Relaxed structures from a DFT study of these cases:
- an O vacancy with added 2 F near the interface of monoclinic HfO2(001) on amorphous SiO2
- an O vacancy near the interface of monoclinic HfO2(001) on amorphous SiO2

They can include metastable forms and reference structures, such as a clean host or a free molecule. Learned potentials proposed many of the starting structures, and made any amorphous part.

A periodic cell (F2Hf50O177Si39, charge -1, net moment 1 μB), relaxed in r2SCAN:
268
Lattice="11.4649 0 0 0.1224 11.5557 0 0 0 26.6217" pbc="T T T"
O 0.53 4.085 0.046
O 10.509 1.833 0.09
O 2.892 8.65 0.089
O 7.947 8.835 0.091
O 3.466 11.33 0.072
O 1.186 6.736 0.203
O 6.19 4.176 0.281
O 2.798 2.308 0.499
O 9.651 5.313 0.5
O 0.602 9.324 0.514
O 7.464 0.245 0.631
Hf 5.687 11.409 0.709
O 5.468 7.02 0.756
Hf 3.557 6.79 0.97
Hf 10.01 9.024 0.973
Hf 0.798 2.245 1.211
Hf 7.79 4.497 1.235
Hf 9.143 0.789 1.398
Hf 4.767 3.206 1.379
Hf 2.438 10.113 1.547
Hf 0.159 5.593 1.58
O 3.647 4.902 1.735
Hf 6.85 7.983 1.671
O 1.22 0.325 1.753
O 8.334 2.689 1.781
O 5.897 9.728 1.883
O 10.656 7.363 1.982
O 5.513 1.458 2.351
O 10.166 10.696 2.389
O 0.953 3.783 2.53
O 7.784 6.173 2.453
O 3.333 8.372 2.563
O 10.844 1.762 2.719
O 8.644 8.68 2.704
O 3.916 10.987 2.743
O 6.327 4.032 2.804
O 1.729 6.29 2.795
O 3.597 2.872 3.222
O 10.374 5.139 3.222
O 8.19 0.578 3.289
O 1.299 9.759 3.269
O 5.932 7.594 3.494
Hf 0.256 0.025 3.643
Hf 7.19 2.316 3.684
Hf 2.67 4.636 3.692
Hf 9.536 6.992 3.707
Hf 4.886 9.367 3.745
Hf 4.027 1.071 4.023
Hf 10.909 3.37 4.146
Hf 1.827 7.949 4.133
Hf 8.713 10.309 4.093
Hf 6.364 5.698 4.172
O 1.989 0.81 4.376
O 6.7 10.046 4.441
O 8.9 3.095 4.45
O 4.369 5.409 4.46
O 11.279 7.587 4.534
O 5.923 1.33 5.022
O 10.604 10.57 5.027
O 1.37 3.659 5.082
O 8.274 5.95 5.1
O 3.713 8.265 5.156
O 11.203 1.492 5.3
O 9 8.407 5.348
O 4.425 10.746 5.335
O 6.649 3.801 5.361
O 2.124 6.109 5.398
O 3.652 2.061 5.89
O 10.557 4.388 5.95
O 1.428 8.982 5.917
O 8.336 11.276 5.923
O 6.013 6.599 6.05
Hf 1.647 1.757 6.266
Hf 8.529 4.081 6.329
Hf 10.906 8.646 6.329
Hf 6.335 10.971 6.297
Hf 3.985 6.381 6.388
Hf 9.96 0.437 6.689
Hf 5.375 2.764 6.714
Hf 0.838 5.093 6.774
Hf 7.753 7.369 6.79
Hf 3.181 9.662 6.752
O 8.958 2.222 7.009
O 2.199 11.458 7
O 4.429 4.55 7.125
O 6.776 9.142 7.094
O 11.38 6.886 7.195
O 6.272 1.057 7.642
O 10.953 10.293 7.624
O 1.726 3.37 7.685
O 8.639 5.669 7.749
O 4.079 7.969 7.772
O 0.164 1.321 7.893
O 4.853 10.533 7.935
O 7.066 3.657 7.968
O 2.52 5.934 8.036
O 9.41 8.211 7.995
O 8.928 0.134 8.499
O 4.362 2.454 8.535
O 2.092 9.328 8.512
O 11.261 4.769 8.582
O 6.747 7.072 8.688
Hf 1.166 11.149 8.84
Hf 7.986 1.919 8.866
Hf 3.404 4.229 8.979
Hf 5.773 8.861 8.996
Hf 10.296 6.546 9.051
Hf 4.816 0.605 9.297
Hf 0.24 2.943 9.32
Hf 9.427 9.85 9.337
Hf 7.17 5.231 9.433
Hf 2.586 7.585 9.465
O 2.8 0.289 9.605
O 9.696 2.666 9.611
O 7.466 9.616 9.729
O 5.156 4.908 9.875
O 0.609 7.116 9.89
O 6.727 0.896 10.243
O 11.376 10.107 10.177
O 2.102 3.21 10.286
O 9.026 5.457 10.381
O 4.527 7.781 10.409
O 0.555 0.994 10.476
O 7.427 3.364 10.528
O 5.222 10.311 10.553
O 2.905 5.638 10.661
O 9.757 7.96 10.682
O 4.377 1.65 11.05
O 2.207 8.806 11.137
O 9.094 10.982 11.053
O 11.322 3.967 11.174
Hf 2.398 1.227 11.467
Hf 9.277 3.641 11.524
O 6.763 6.137 11.504
Hf 4.767 5.927 11.665
Hf 0.182 8.2 11.698
Hf 6.182 2.24 11.784
Hf 7.228 10.668 11.776
Hf 10.889 11.412 11.756
Hf 3.969 9.488 11.916
F 9.96 1.758 11.96
Hf 1.601 4.597 12.032
Hf 8.419 7.094 12.343
O 7.547 8.809 12.342
O 3.039 11.139 12.293
O 5.096 3.911 12.603
O 1.496 6.856 12.619
O 11.049 9.733 12.717
O 2.612 2.884 12.806
O 7.837 2.649 12.99
O 4.064 7.697 13.011
O 9.318 4.854 13.095
O 10.477 6.996 13.12
O 0.649 0.614 13.172
O 5.513 10.541 13.188
O 3.319 5.384 13.326
O 8.082 0.122 13.441
O 4.894 1.645 13.623
Si 4.036 3.115 13.575
O 0.47 4.723 13.63
Si 2.767 6.887 13.619
Si 10.572 5.517 13.902
Si 8.407 1.554 14.086
Si 5.016 0.101 14.29
O 7.999 6.885 14.309
O 1.584 9.839 14.305
F 9.938 1.893 14.351
Si 0.75 11.274 14.506
O 3.782 11.207 14.992
O 3.731 3.401 15.101
O 2.36 7.434 15.093
O 10.736 10.919 15.103
O 10.419 5.392 15.516
O 5.99 0.25 15.56
O 7.864 1.918 15.585
Si 1.648 8.819 15.568
O 8.997 8.944 15.595
Si 8.135 7.571 15.741
O 1.385 0.42 15.783
O 0.123 8.62 16.051
Si 10.34 9.678 16.06
Si 2.841 11.199 16.286
O 6.677 7.89 16.354
Si 6.618 1.425 16.466
Si 4.313 3.587 16.578
O 5.649 2.701 16.744
O 4.544 5.175 16.745
O 2.502 9.648 16.688
O 8.807 6.684 16.955
Si 10.13 5.768 17.055
O 3.386 0.424 17.523
O 3.172 3.084 17.607
O 4.468 7.727 17.61
O 10.133 10.234 17.558
O 11.381 6.6 17.662
Si 5.985 8.31 17.734
O 6.989 0.798 17.91
Si 4.038 6.191 17.899
O 6.182 9.893 17.892
O 2.453 6.081 18.064
O 9.957 4.553 18.16
Si 2.929 1.706 18.406
O 1.373 1.544 18.769
Si 1.048 6.378 18.779
Si 6.873 11.027 18.814
O 6.567 7.654 19.117
Si 9.922 10.517 19.117
O 4.811 5.689 19.233
O 8.323 10.597 19.421
O 10.561 0.326 19.516
Si 10.633 4.325 19.644
O 3.894 1.733 19.69
O 0.582 5.122 19.688
O 1.219 7.699 19.673
Si 0.232 1.396 19.906
O 10.915 2.791 20.018
Si 6.031 6.415 20.002
O 10.622 9.341 19.995
O 5.787 11.268 19.99
O 7.26 5.413 20.263
Si 0.621 8.9 20.539
O 1.697 10.127 20.491
Si 4.7 0.782 20.713
O 9.705 4.88 20.851
O 1.007 0.974 21.287
O 5.746 1.722 21.5
Si 8.243 5.016 21.485
O 5.408 6.83 21.452
O 3.538 0.041 21.598
Si 2.071 11.238 21.63
O 5.174 4.209 21.991
O 7.698 3.589 22.094
O 0.491 8.441 22.09
Si 6.199 3.003 22.349
Si 5.002 5.721 22.561
O 8.233 6.205 22.613
O 3.519 5.853 23.122
O 1.643 10.588 23.069
Si 0.694 9.298 23.443
O 5.984 5.865 23.84
O 6.066 2.479 23.884
Si 7.387 6.627 23.951
O 10.719 9.764 23.979
O 7.119 8.192 24.228
O 10.15 0.684 24.314
O 11.226 2.986 24.407
O 1.726 4.644 24.37
O 8.252 10.452 24.508
O 3.548 1.445 24.579
Si 3.223 5.179 24.577
O 1.324 8.38 24.607
O 10.736 5.515 24.737
Si 9.787 10.77 24.809
Si 4.827 2.439 24.901
O 4.169 3.905 24.933
Si 0.335 4.354 25.058
Si 11.104 1.606 25.193
O 8.172 6.041 25.244
Si 7.262 9.424 25.295
O 1.145 1.075 25.646
O 3.451 6.227 25.723
O 5.929 10.198 25.729
Si 9.702 6.229 25.751
Si 2.776 1.102 25.967
O 10.157 7.735 25.992
Si 1.39 8.22 26.206
O 5.242 1.838 26.365
O 9.973 10.776 26.422

A periodic cell (F2Hf50O177Si39, charge -1, net moment 1 μB), relaxed in r2SCAN:
268
Lattice="11.4649 0 0 0.1224 11.5557 0 0 0 26.6217" pbc="T T T"
O 0.541 4.095 0.045
O 10.5 1.851 0.098
O 2.884 8.658 0.088
O 7.944 8.843 0.101
O 3.459 11.337 0.073
O 1.179 6.744 0.2
O 6.183 4.18 0.294
O 2.794 2.313 0.508
O 9.649 5.312 0.508
O 0.593 9.328 0.514
O 7.455 0.256 0.638
Hf 5.679 11.414 0.706
O 5.461 7.022 0.763
Hf 3.549 6.795 0.965
Hf 10.003 9.029 0.979
Hf 0.792 2.247 1.216
Hf 7.784 4.499 1.245
Hf 9.136 0.793 1.406
Hf 4.755 3.208 1.383
Hf 2.426 10.117 1.547
Hf 0.149 5.596 1.581
O 3.634 4.905 1.735
Hf 6.841 7.989 1.676
O 1.206 0.327 1.759
O 8.327 2.693 1.798
O 5.881 9.731 1.883
O 10.646 7.366 1.99
O 5.5 1.46 2.356
O 10.154 10.699 2.4
O 0.939 3.788 2.533
O 7.774 6.175 2.46
O 3.318 8.374 2.561
O 10.834 1.763 2.727
O 8.634 8.683 2.714
O 3.899 10.989 2.745
O 6.319 4.032 2.818
O 1.714 6.292 2.796
O 3.583 2.874 3.226
O 10.358 5.135 3.225
O 8.18 0.578 3.299
O 1.284 9.759 3.272
O 5.924 7.597 3.501
Hf 0.238 0.024 3.652
Hf 7.177 2.313 3.694
Hf 2.651 4.635 3.69
Hf 9.521 6.99 3.713
Hf 4.869 9.368 3.744
Hf 4.01 1.07 4.024
Hf 1.808 7.949 4.13
Hf 8.696 10.31 4.105
Hf 10.89 3.369 4.152
Hf 6.352 5.698 4.178
O 1.971 0.813 4.379
O 6.682 10.059 4.439
O 8.885 3.078 4.479
O 4.353 5.409 4.457
O 11.261 7.581 4.543
O 5.906 1.327 5.03
O 10.586 10.567 5.04
O 1.349 3.655 5.083
O 8.26 5.943 5.114
O 3.689 8.265 5.151
O 11.181 1.486 5.314
O 4.401 10.746 5.328
O 6.638 3.796 5.385
O 2.101 6.099 5.395
O 8.982 8.401 5.357
O 3.636 2.054 5.896
O 1.404 8.978 5.918
O 8.318 11.269 5.949
O 10.538 4.383 5.96
O 5.993 6.585 6.053
Hf 1.628 1.757 6.27
Hf 10.885 8.642 6.336
Hf 6.309 10.968 6.302
Hf 8.516 4.065 6.356
Hf 3.962 6.369 6.376
Hf 9.94 0.434 6.713
Hf 5.359 2.756 6.721
Hf 3.152 9.668 6.742
Hf 0.818 5.085 6.782
Hf 7.738 7.35 6.793
O 2.167 11.455 7.002
O 8.958 2.223 7.067
O 4.408 4.542 7.118
O 6.724 9.11 7.057
O 11.355 6.878 7.208
O 10.928 10.285 7.639
O 6.261 1.054 7.655
O 1.702 3.366 7.684
O 8.628 5.655 7.771
O 4.048 7.965 7.753
O 0.144 1.315 7.906
O 4.826 10.538 7.918
O 7.053 3.64 8.013
O 2.496 5.93 8.028
O 9.386 8.21 8.007
O 8.92 0.126 8.55
O 4.337 2.453 8.534
O 2.071 9.326 8.51
O 11.231 4.748 8.602
O 6.72 7.041 8.685
Hf 7.953 1.902 8.921
Hf 5.699 8.815 8.933
Hf 1.15 11.147 8.852
Hf 3.383 4.227 8.974
Hf 10.275 6.534 9.06
Hf 4.792 0.629 9.308
Hf 0.219 2.921 9.338
Hf 9.412 9.835 9.354
Hf 7.15 5.212 9.469
Hf 2.552 7.574 9.467
O 2.776 0.305 9.607
O 7.425 9.579 9.646
O 9.679 2.603 9.715
O 5.144 4.894 9.862
O 0.585 7.099 9.898
O 11.33 10.127 10.187
O 6.686 0.875 10.262
O 2.083 3.199 10.27
O 9.022 5.434 10.422
O 4.492 7.754 10.383
O 0.517 1.001 10.484
O 5.172 10.253 10.499
O 7.413 3.313 10.608
O 2.89 5.619 10.641
O 9.748 7.949 10.683
O 4.407 1.634 11.081
O 2.157 8.808 11.115
O 11.309 3.9 11.221
O 9.005 10.907 11.163
Hf 2.387 1.222 11.486
O 6.759 6.096 11.515
Hf 9.278 3.613 11.577
Hf 7.055 10.444 11.587
Hf 4.757 5.894 11.665
Hf 0.184 8.232 11.697
Hf 10.836 11.443 11.762
Hf 6.234 2.164 11.942
Hf 3.936 9.455 11.931
Hf 1.603 4.588 12.015
F 9.779 1.692 12.196
Hf 8.465 7.024 12.334
O 7.564 8.718 12.29
O 3.055 11.137 12.277
O 5.085 3.892 12.569
O 1.503 6.857 12.581
O 11.06 9.781 12.725
O 2.591 2.889 12.784
O 6.771 0.483 12.9
O 4.06 7.633 12.969
O 0.694 0.653 13.095
O 9.386 4.942 13.107
O 10.529 7.06 13.124
O 5.451 10.234 13.144
O 7.795 2.96 13.173
O 3.304 5.352 13.294
O 4.863 1.681 13.639
Si 4.012 3.11 13.567
O 0.521 4.767 13.643
Si 2.759 6.855 13.595
Si 10.658 5.601 13.918
Si 5.432 0.075 14.09
O 1.692 9.833 14.211
O 8.094 6.949 14.321
Si 0.924 11.307 14.428
F 9.991 2.836 14.567
Si 8.437 3.227 14.675
O 4.218 11.212 14.994
O 3.667 3.461 15.072
O 2.37 7.418 15.064
O 10.915 11.044 15.098
O 6.406 0.284 15.401
O 10.511 5.519 15.53
Si 1.766 8.861 15.521
O 9.137 9.052 15.525
O 1.707 0.452 15.586
Si 8.252 7.69 15.725
O 7.988 2.244 15.892
Si 10.465 9.799 16.04
O 0.253 8.749 16.072
Si 3.144 11.211 16.147
O 6.797 8.011 16.338
Si 6.705 1.45 16.459
Si 4.265 3.534 16.551
O 2.713 9.675 16.556
O 5.545 2.572 16.659
O 4.585 5.102 16.769
O 8.926 6.84 16.966
Si 10.222 5.891 17.073
O 3.506 0.406 17.49
O 4.56 7.676 17.541
O 10.193 10.355 17.526
O 3.122 3.046 17.587
O 11.492 6.69 17.673
Si 6.04 8.332 17.711
O 6.991 0.809 17.92
Si 4.114 6.159 17.894
O 6.144 9.919 17.907
O 2.531 6.084 18.099
O 10.016 4.667 18.161
Si 2.954 1.643 18.369
O 1.402 1.405 18.731
Si 1.136 6.43 18.805
Si 6.879 11.036 18.814
O 6.62 7.676 19.098
Si 9.946 10.549 19.098
O 4.89 5.692 19.236
O 8.342 10.577 19.381
O 10.543 0.355 19.583
Si 10.691 4.376 19.637
O 3.898 1.717 19.672
O 0.621 5.199 19.72
O 1.324 7.75 19.699
Si 0.268 1.399 19.885
O 11.014 2.832 19.918
O 10.671 9.346 19.924
Si 6.093 6.445 20
O 5.824 11.278 20.021
O 7.327 5.454 20.273
Si 0.659 8.944 20.527
O 1.715 10.184 20.499
Si 4.717 0.797 20.71
O 9.75 4.849 20.871
O 1.037 1.031 21.289
O 5.451 6.857 21.446
O 5.756 1.756 21.485
Si 8.287 5.021 21.499
O 3.56 0.072 21.621
Si 2.09 11.288 21.643
O 5.192 4.236 21.978
O 7.712 3.605 22.104
O 0.487 8.496 22.079
Si 6.207 3.027 22.344
Si 5.023 5.748 22.547
O 8.277 6.205 22.636
O 3.538 5.878 23.112
O 1.644 10.63 23.078
Si 0.697 9.335 23.44
O 6 5.878 23.832
O 6.058 2.495 23.878
Si 7.406 6.632 23.955
O 10.722 9.79 23.99
O 7.139 8.197 24.232
O 10.138 0.706 24.327
O 11.238 2.998 24.408
O 1.728 4.675 24.358
O 8.25 10.465 24.519
O 3.536 1.461 24.581
Si 3.23 5.2 24.562
O 1.321 8.403 24.6
O 10.734 5.522 24.745
Si 9.784 10.788 24.82
Si 4.819 2.453 24.896
O 4.164 3.92 24.928
Si 0.344 4.369 25.057
Si 11.099 1.624 25.201
O 8.167 6.042 25.262
Si 7.264 9.43 25.299
O 1.136 1.086 25.66
O 3.452 6.244 25.715
O 5.927 10.198 25.73
Si 9.699 6.231 25.761
Si 2.771 1.112 25.971
O 10.15 7.739 26.001
Si 1.382 8.229 26.199
O 5.234 1.847 26.362
O 9.967 10.789 26.435

A periodic cell (F2Hf50O177Si39, charge -1, net moment 1 μB), relaxed in r2SCAN:
268
Lattice="11.4649 0 0 0.1224 11.5557 0 0 0 26.6217" pbc="T T T"
O 0.541 4.093 0.042
O 10.502 1.847 0.094
O 2.886 8.658 0.086
O 7.946 8.847 0.102
O 3.461 11.336 0.074
O 1.182 6.741 0.2
O 6.179 4.18 0.291
O 2.794 2.311 0.506
O 9.65 5.308 0.511
O 0.594 9.325 0.512
O 7.457 0.255 0.636
Hf 5.68 11.414 0.707
O 5.464 7.023 0.758
Hf 3.553 6.794 0.962
Hf 10.004 9.027 0.978
Hf 0.793 2.245 1.213
Hf 7.782 4.498 1.241
Hf 9.137 0.792 1.403
Hf 4.754 3.207 1.382
Hf 2.427 10.116 1.546
Hf 0.151 5.594 1.58
O 3.634 4.906 1.734
Hf 6.842 7.989 1.675
O 1.207 0.325 1.758
O 8.326 2.691 1.794
O 5.882 9.731 1.883
O 10.647 7.364 1.989
O 5.5 1.458 2.354
O 10.155 10.697 2.397
O 0.94 3.785 2.53
O 7.774 6.174 2.457
O 3.319 8.371 2.559
O 10.834 1.761 2.724
O 8.636 8.68 2.714
O 3.899 10.987 2.746
O 6.319 4.03 2.815
O 1.713 6.29 2.798
O 3.583 2.872 3.224
O 10.36 5.134 3.224
O 8.18 0.576 3.297
O 1.284 9.757 3.271
O 5.922 7.594 3.497
Hf 0.238 0.022 3.65
Hf 7.177 2.312 3.692
Hf 2.651 4.634 3.691
Hf 9.523 6.987 3.712
Hf 4.87 9.366 3.744
Hf 4.01 1.068 4.024
Hf 10.891 3.367 4.149
Hf 1.809 7.947 4.13
Hf 8.697 10.308 4.104
Hf 6.352 5.697 4.176
O 1.971 0.81 4.379
O 6.684 10.055 4.438
O 8.886 3.077 4.473
O 4.354 5.405 4.457
O 11.263 7.579 4.543
O 5.907 1.325 5.028
O 10.588 10.565 5.039
O 1.35 3.652 5.082
O 8.26 5.941 5.108
O 3.69 8.262 5.151
O 11.181 1.483 5.312
O 4.403 10.743 5.33
O 6.639 3.794 5.382
O 2.103 6.098 5.396
O 8.984 8.398 5.358
O 3.636 2.053 5.894
O 1.405 8.976 5.919
O 8.319 11.266 5.947
O 10.538 4.382 5.955
O 5.994 6.586 6.049
Hf 1.628 1.754 6.269
Hf 10.887 8.639 6.337
Hf 6.311 10.965 6.301
Hf 8.517 4.063 6.352
Hf 3.964 6.365 6.378
Hf 9.942 0.43 6.711
Hf 5.359 2.755 6.72
Hf 3.154 9.663 6.744
Hf 0.818 5.082 6.78
Hf 7.738 7.348 6.79
O 2.17 11.451 7.002
O 8.954 2.216 7.058
O 4.41 4.54 7.12
O 6.73 9.111 7.062
O 11.359 6.878 7.208
O 10.93 10.283 7.639
O 6.261 1.051 7.652
O 1.703 3.363 7.683
O 8.625 5.655 7.761
O 4.051 7.961 7.754
O 0.144 1.311 7.903
O 4.829 10.533 7.92
O 7.054 3.637 8.01
O 2.497 5.926 8.032
O 9.389 8.207 8.013
O 4.337 2.449 8.531
O 2.075 9.322 8.517
O 8.918 0.12 8.55
O 11.229 4.745 8.589
O 6.716 7.039 8.68
Hf 7.956 1.901 8.917
Hf 5.699 8.812 8.935
Hf 1.153 11.145 8.85
Hf 3.381 4.223 8.978
Hf 10.277 6.529 9.06
Hf 4.795 0.625 9.304
Hf 0.22 2.921 9.335
Hf 9.415 9.832 9.357
Hf 7.146 5.212 9.461
Hf 2.55 7.567 9.474
O 2.782 0.298 9.604
O 9.676 2.609 9.695
O 7.431 9.568 9.658
O 5.141 4.89 9.863
O 0.585 7.084 9.908
O 11.334 10.116 10.185
O 6.69 0.875 10.26
O 2.083 3.193 10.272
O 9.017 5.432 10.397
O 4.492 7.752 10.384
O 0.528 0.988 10.479
O 5.177 10.247 10.505
O 7.407 3.322 10.613
O 2.891 5.613 10.651
O 9.752 7.936 10.698
O 4.407 1.634 11.073
O 2.155 8.784 11.133
O 11.308 3.927 11.196
O 9.012 10.912 11.177
Hf 2.393 1.218 11.482
O 6.759 6.098 11.509
Hf 9.277 3.63 11.565
Hf 7.06 10.425 11.594
Hf 4.761 5.888 11.666
Hf 0.183 8.195 11.719
Hf 10.858 11.41 11.761
Hf 6.233 2.156 11.93
Hf 3.938 9.444 11.935
Hf 1.593 4.584 12.027
F 9.911 1.727 12.142
Hf 8.468 7.009 12.347
O 7.567 8.713 12.312
O 3.059 11.129 12.27
O 5.108 3.886 12.577
O 1.507 6.829 12.609
O 11.08 9.757 12.737
O 2.597 2.888 12.782
O 6.755 0.467 12.899
O 4.065 7.616 12.971
O 0.707 0.632 13.1
O 7.895 2.817 13.143
O 9.341 4.958 13.065
O 10.528 7.042 13.154
O 5.441 10.226 13.159
O 3.312 5.332 13.312
O 4.854 1.674 13.627
Si 4.017 3.114 13.568
O 0.48 4.734 13.636
Si 2.772 6.838 13.612
Si 10.606 5.555 13.92
Si 5.424 0.078 14.093
O 1.717 9.821 14.226
O 8.089 6.942 14.335
Si 8.66 2.06 14.408
Si 0.947 11.293 14.434
F 10.101 2.737 14.56
O 4.239 11.21 15.025
O 3.678 3.439 15.079
O 2.398 7.413 15.082
O 10.942 11.03 15.117
O 6.414 0.35 15.394
O 10.439 5.438 15.527
Si 1.791 8.855 15.54
O 9.162 9.036 15.529
O 1.723 0.452 15.589
Si 8.264 7.683 15.736
O 7.976 2.333 15.87
O 0.28 8.739 16.096
Si 10.486 9.781 16.054
Si 3.155 11.216 16.168
O 6.814 8.024 16.353
Si 6.71 1.506 16.471
Si 4.264 3.559 16.559
O 2.727 9.68 16.577
O 5.557 2.619 16.706
O 4.567 5.133 16.747
O 8.935 6.832 16.978
Si 10.205 5.845 17.067
O 3.507 0.427 17.506
O 4.57 7.699 17.547
O 10.197 10.344 17.536
O 3.122 3.071 17.595
O 11.511 6.624 17.621
Si 6.05 8.354 17.717
O 7.011 0.837 17.916
Si 4.125 6.18 17.892
O 6.153 9.946 17.894
O 2.548 6.1 18.123
O 9.995 4.653 18.188
Si 2.953 1.669 18.379
O 1.399 1.43 18.736
Si 1.129 6.42 18.788
Si 6.881 11.063 18.806
O 6.624 7.709 19.113
Si 9.942 10.559 19.104
O 4.924 5.698 19.215
O 8.339 10.6 19.381
O 10.545 0.367 19.572
O 3.89 1.743 19.686
Si 10.688 4.377 19.655
O 0.62 5.199 19.719
O 1.276 7.757 19.664
Si 0.269 1.406 19.892
O 11.012 2.836 19.95
Si 6.105 6.462 20
O 10.65 9.363 19.951
O 5.819 11.302 20.004
O 7.344 5.479 20.281
Si 0.644 8.943 20.525
O 1.71 10.176 20.494
Si 4.713 0.809 20.711
O 9.759 4.86 20.895
O 1.037 1.021 21.291
O 5.444 6.862 21.442
O 5.753 1.758 21.494
Si 8.292 5.032 21.511
O 3.56 0.066 21.612
Si 2.09 11.278 21.638
O 5.191 4.241 21.972
O 7.71 3.614 22.104
O 0.492 8.483 22.076
Si 6.206 3.034 22.346
Si 5.02 5.751 22.543
O 8.28 6.211 22.652
O 3.535 5.879 23.107
O 1.649 10.618 23.074
Si 0.699 9.325 23.437
O 5.995 5.879 23.829
O 6.059 2.506 23.882
Si 7.399 6.632 23.966
O 10.725 9.784 23.985
O 7.133 8.197 24.24
O 10.144 0.7 24.322
O 11.243 2.994 24.405
O 1.721 4.686 24.355
O 8.253 10.462 24.516
O 3.539 1.458 24.579
Si 3.226 5.203 24.559
O 1.321 8.395 24.599
O 10.723 5.514 24.744
Si 9.788 10.783 24.816
Si 4.818 2.456 24.896
O 4.155 3.919 24.925
Si 0.341 4.368 25.055
Si 11.103 1.62 25.197
O 8.157 6.041 25.276
Si 7.265 9.433 25.301
O 1.139 1.082 25.658
O 3.454 6.246 25.712
O 5.928 10.203 25.73
Si 9.694 6.226 25.764
Si 2.773 1.109 25.969
O 10.148 7.734 26
Si 1.385 8.226 26.199
O 5.233 1.849 26.361
O 9.971 10.785 26.431
